Relaxed structures from a DFT study of C6H6 adsorbed on N/Ti-terminated TiN(100)

They can include metastable forms and reference structures, such as a clean host or a free molecule. Learned potentials proposed many of the starting structures, and made any amorphous part.

A slab (C6H6N48Ti48), relaxed in rev-vdW-DF2 with the first 48 atoms held:
108
Lattice="10.7848 0 0 -4.148 9.9552 0 0 0 22.5" pbc="T T F"
N 0.01 0 6
Ti 2.084 0.415 6
N 4.158 0.83 6
Ti 6.232 1.244 6
N 8.306 1.659 6
Ti -0.405 2.074 6
N 1.669 2.489 6
Ti 3.743 2.904 6
N 5.817 3.318 6
Ti 7.891 3.733 6
N -0.82 4.148 6
Ti 1.254 4.563 6
N 3.328 4.978 6
Ti 5.402 5.392 6
N 7.476 5.807 6
Ti -1.234 6.222 6
N 0.84 6.637 6
Ti 2.914 7.052 6
N 4.988 7.466 6
Ti 7.062 7.881 6
N -1.649 8.296 6
Ti 0.425 8.711 6
N 2.499 9.126 6
Ti 4.573 9.54 6
Ti 0.01 0 8.115
N 2.084 0.415 8.115
Ti 4.158 0.83 8.115
N 6.232 1.244 8.115
Ti 8.306 1.659 8.115
N -0.405 2.074 8.115
Ti 1.669 2.489 8.115
N 3.743 2.904 8.115
Ti 5.817 3.318 8.115
N 7.891 3.733 8.115
Ti -0.82 4.148 8.115
N 1.254 4.563 8.115
Ti 3.328 4.978 8.115
N 5.402 5.392 8.115
Ti 7.476 5.807 8.115
N -1.234 6.222 8.115
Ti 0.84 6.637 8.115
N 2.914 7.052 8.115
Ti 4.988 7.466 8.115
N 7.062 7.881 8.115
Ti -1.649 8.296 8.115
N 0.425 8.711 8.115
Ti 2.499 9.126 8.115
N 4.573 9.54 8.115
N 0.01 0 10.244
Ti 2.084 0.418 10.225
N 4.157 0.83 10.244
Ti 6.23 1.246 10.221
N 8.306 1.66 10.244
Ti -0.402 2.078 10.229
N 1.669 2.487 10.241
Ti 3.74 2.906 10.227
N 5.817 3.319 10.244
Ti 7.894 3.735 10.225
N -0.821 4.147 10.241
Ti 1.254 4.563 10.215
N 3.33 4.978 10.241
Ti 5.4 5.391 10.225
N 7.476 5.806 10.244
Ti -1.231 6.22 10.227
N 0.84 6.638 10.241
Ti 2.911 7.048 10.229
N 4.987 7.466 10.244
Ti 7.064 7.88 10.221
N -1.649 8.296 10.244
Ti 0.424 8.708 10.225
N 2.498 9.125 10.244
Ti 4.573 9.54 10.222
Ti 0.011 -0.001 12.236
Ti 4.156 0.829 12.237
Ti 8.305 1.66 12.237
Ti 1.667 2.498 12.243
Ti 5.817 3.32 12.238
Ti -0.811 4.15 12.245
Ti 3.319 4.976 12.244
Ti 7.476 5.806 12.238
Ti 0.841 6.628 12.243
Ti 4.988 7.465 12.237
Ti -1.648 8.297 12.237
Ti 2.498 9.126 12.237
N 1.254 4.563 12.332
N 2.084 0.413 12.395
N 6.233 1.244 12.39
N -0.407 2.071 12.384
N 3.746 2.902 12.384
N 7.889 3.733 12.395
N 5.404 5.393 12.395
N -1.238 6.224 12.384
N 2.916 7.054 12.384
N 7.061 7.882 12.39
N 0.425 8.712 12.395
N 4.573 9.54 12.391
C 0.966 3.194 15.342
C 2.293 3.632 15.345
C -0.079 4.126 15.338
C 2.578 5.002 15.339
C 0.206 5.496 15.344
C 1.533 5.934 15.342
H -0.61 6.221 15.349
H 0.741 2.125 15.354
H 3.109 2.907 15.351
H -1.117 3.783 15.353
H 3.617 5.345 15.355
H 1.758 7.003 15.354

A slab (C6H6N48Ti48), relaxed in rev-vdW-DF2 with the first 48 atoms held:
108
Lattice="10.7848 0 0 -4.148 9.9552 0 0 0 22.5" pbc="T T F"
N 0.01 0 6
Ti 2.084 0.415 6
N 4.158 0.83 6
Ti 6.232 1.244 6
N 8.306 1.659 6
Ti -0.405 2.074 6
N 1.669 2.489 6
Ti 3.743 2.904 6
N 5.817 3.318 6
Ti 7.891 3.733 6
N -0.82 4.148 6
Ti 1.254 4.563 6
N 3.328 4.978 6
Ti 5.402 5.392 6
N 7.476 5.807 6
Ti -1.234 6.222 6
N 0.84 6.637 6
Ti 2.914 7.052 6
N 4.988 7.466 6
Ti 7.062 7.881 6
N -1.649 8.296 6
Ti 0.425 8.711 6
N 2.499 9.126 6
Ti 4.573 9.54 6
Ti 0.01 0 8.115
N 2.084 0.415 8.115
Ti 4.158 0.83 8.115
N 6.232 1.244 8.115
Ti 8.306 1.659 8.115
N -0.405 2.074 8.115
Ti 1.669 2.489 8.115
N 3.743 2.904 8.115
Ti 5.817 3.318 8.115
N 7.891 3.733 8.115
Ti -0.82 4.148 8.115
N 1.254 4.563 8.115
Ti 3.328 4.978 8.115
N 5.402 5.392 8.115
Ti 7.476 5.807 8.115
N -1.234 6.222 8.115
Ti 0.84 6.637 8.115
N 2.914 7.052 8.115
Ti 4.988 7.466 8.115
N 7.062 7.881 8.115
Ti -1.649 8.296 8.115
N 0.425 8.711 8.115
Ti 2.499 9.126 8.115
N 4.573 9.54 8.115
N 0.01 0.001 10.244
Ti 2.084 0.417 10.225
N 4.157 0.83 10.244
Ti 6.23 1.246 10.221
N 8.306 1.66 10.244
Ti -0.403 2.078 10.229
N 1.669 2.488 10.241
Ti 3.74 2.906 10.227
N 5.817 3.319 10.244
Ti 7.894 3.735 10.225
N -0.821 4.148 10.241
Ti 1.254 4.563 10.215
N 3.33 4.978 10.241
Ti 5.4 5.391 10.225
N 7.476 5.807 10.244
Ti -1.231 6.22 10.227
N 0.839 6.638 10.241
Ti 2.911 7.048 10.229
N 4.987 7.466 10.244
Ti 7.064 7.88 10.221
N -1.649 8.296 10.244
Ti 0.424 8.708 10.225
N 2.498 9.125 10.244
Ti 4.573 9.54 10.222
Ti 0.011 -0.001 12.236
Ti 4.156 0.829 12.237
Ti 8.305 1.661 12.237
Ti 1.668 2.497 12.242
Ti 5.817 3.32 12.238
Ti -0.811 4.15 12.245
Ti 3.319 4.976 12.244
Ti 7.476 5.806 12.238
Ti 0.841 6.628 12.244
Ti 4.988 7.465 12.237
Ti -1.648 8.297 12.237
Ti 2.497 9.126 12.236
N 1.254 4.563 12.332
N 2.084 0.413 12.395
N 6.232 1.244 12.39
N -0.407 2.071 12.385
N 3.746 2.902 12.385
N 7.889 3.733 12.395
N 5.404 5.393 12.395
N -1.238 6.224 12.383
N 2.916 7.055 12.384
N 7.061 7.882 12.39
N 0.425 8.712 12.396
N 4.573 9.54 12.391
C 0.805 3.26 15.349
H -1.201 4.071 15.349
C -0.132 4.299 15.336
C 2.605 4.882 15.342
C 0.3 5.631 15.337
C 1.667 5.922 15.34
H -0.433 6.44 15.339
H 2.007 6.96 15.345
H 0.466 2.222 15.361
H 2.906 2.742 15.366
C 2.172 3.551 15.353
H 3.674 5.11 15.359

A slab (C6H6N48Ti48), relaxed in rev-vdW-DF2 with the first 48 atoms held:
108
Lattice="10.7848 0 0 -4.148 9.9552 0 0 0 22.5" pbc="T T F"
N 0.01 0 6
Ti 2.084 0.415 6
N 4.158 0.83 6
Ti 6.232 1.244 6
N 8.306 1.659 6
Ti -0.405 2.074 6
N 1.669 2.489 6
Ti 3.743 2.904 6
N 5.817 3.318 6
Ti 7.891 3.733 6
N -0.82 4.148 6
Ti 1.254 4.563 6
N 3.328 4.978 6
Ti 5.402 5.392 6
N 7.476 5.807 6
Ti -1.234 6.222 6
N 0.84 6.637 6
Ti 2.914 7.052 6
N 4.988 7.466 6
Ti 7.062 7.881 6
N -1.649 8.296 6
Ti 0.425 8.711 6
N 2.499 9.126 6
Ti 4.573 9.54 6
Ti 0.01 0 8.115
N 2.084 0.415 8.115
Ti 4.158 0.83 8.115
N 6.232 1.244 8.115
Ti 8.306 1.659 8.115
N -0.405 2.074 8.115
Ti 1.669 2.489 8.115
N 3.743 2.904 8.115
Ti 5.817 3.318 8.115
N 7.891 3.733 8.115
Ti -0.82 4.148 8.115
N 1.254 4.563 8.115
Ti 3.328 4.978 8.115
N 5.402 5.392 8.115
Ti 7.476 5.807 8.115
N -1.234 6.222 8.115
Ti 0.84 6.637 8.115
N 2.914 7.052 8.115
Ti 4.988 7.466 8.115
N 7.062 7.881 8.115
Ti -1.649 8.296 8.115
N 0.425 8.711 8.115
Ti 2.499 9.126 8.115
N 4.573 9.54 8.115
N 0.009 0 10.241
Ti 2.084 0.415 10.215
N 4.159 0.83 10.241
Ti 6.229 1.243 10.225
N 8.306 1.659 10.244
Ti -0.402 2.072 10.227
N 1.669 2.49 10.241
Ti 3.741 2.9 10.229
N 5.817 3.318 10.244
Ti 7.893 3.732 10.221
N -0.819 4.148 10.244
Ti 1.254 4.56 10.225
N 3.328 4.977 10.244
Ti 5.402 5.392 10.222
N 7.477 5.808 10.244
Ti -1.234 6.225 10.225
N 0.839 6.637 10.244
Ti 2.912 7.053 10.221
N 4.988 7.467 10.244
Ti 7.064 7.885 10.229
N -1.649 8.295 10.241
Ti 0.422 8.713 10.227
N 2.499 9.126 10.244
Ti 4.575 9.542 10.225
Ti 0.019 0.002 12.245
Ti 4.149 0.828 12.244
Ti 8.306 1.658 12.238
Ti 1.671 2.48 12.243
Ti 5.818 3.317 12.237
Ti -0.818 4.149 12.237
Ti 3.327 4.978 12.236
Ti 7.478 5.807 12.236
Ti 0.838 6.636 12.237
Ti 4.987 7.468 12.237
Ti -1.651 8.305 12.243
Ti 2.499 9.127 12.238
N 2.084 0.415 12.332
N 6.234 1.245 12.395
N -0.408 2.076 12.384
N 3.745 2.906 12.384
N 7.891 3.734 12.39
N 1.254 4.564 12.395
N 5.402 5.392 12.391
N -1.234 6.221 12.395
N 2.914 7.051 12.39
N 7.059 7.878 12.384
N 0.428 8.709 12.384
N 4.571 9.54 12.395
C 0.704 0.15 15.338
C 3.453 0.676 15.338
C 1.164 1.472 15.344
C 2.537 1.735 15.344
C -2.528 9.046 15.344
C -1.155 9.309 15.344
H 4.527 0.882 15.354
H 0.448 2.297 15.352
H 2.898 2.766 15.352
H -2.889 8.016 15.352
H -0.439 8.485 15.352
H 6.267 9.9 15.353
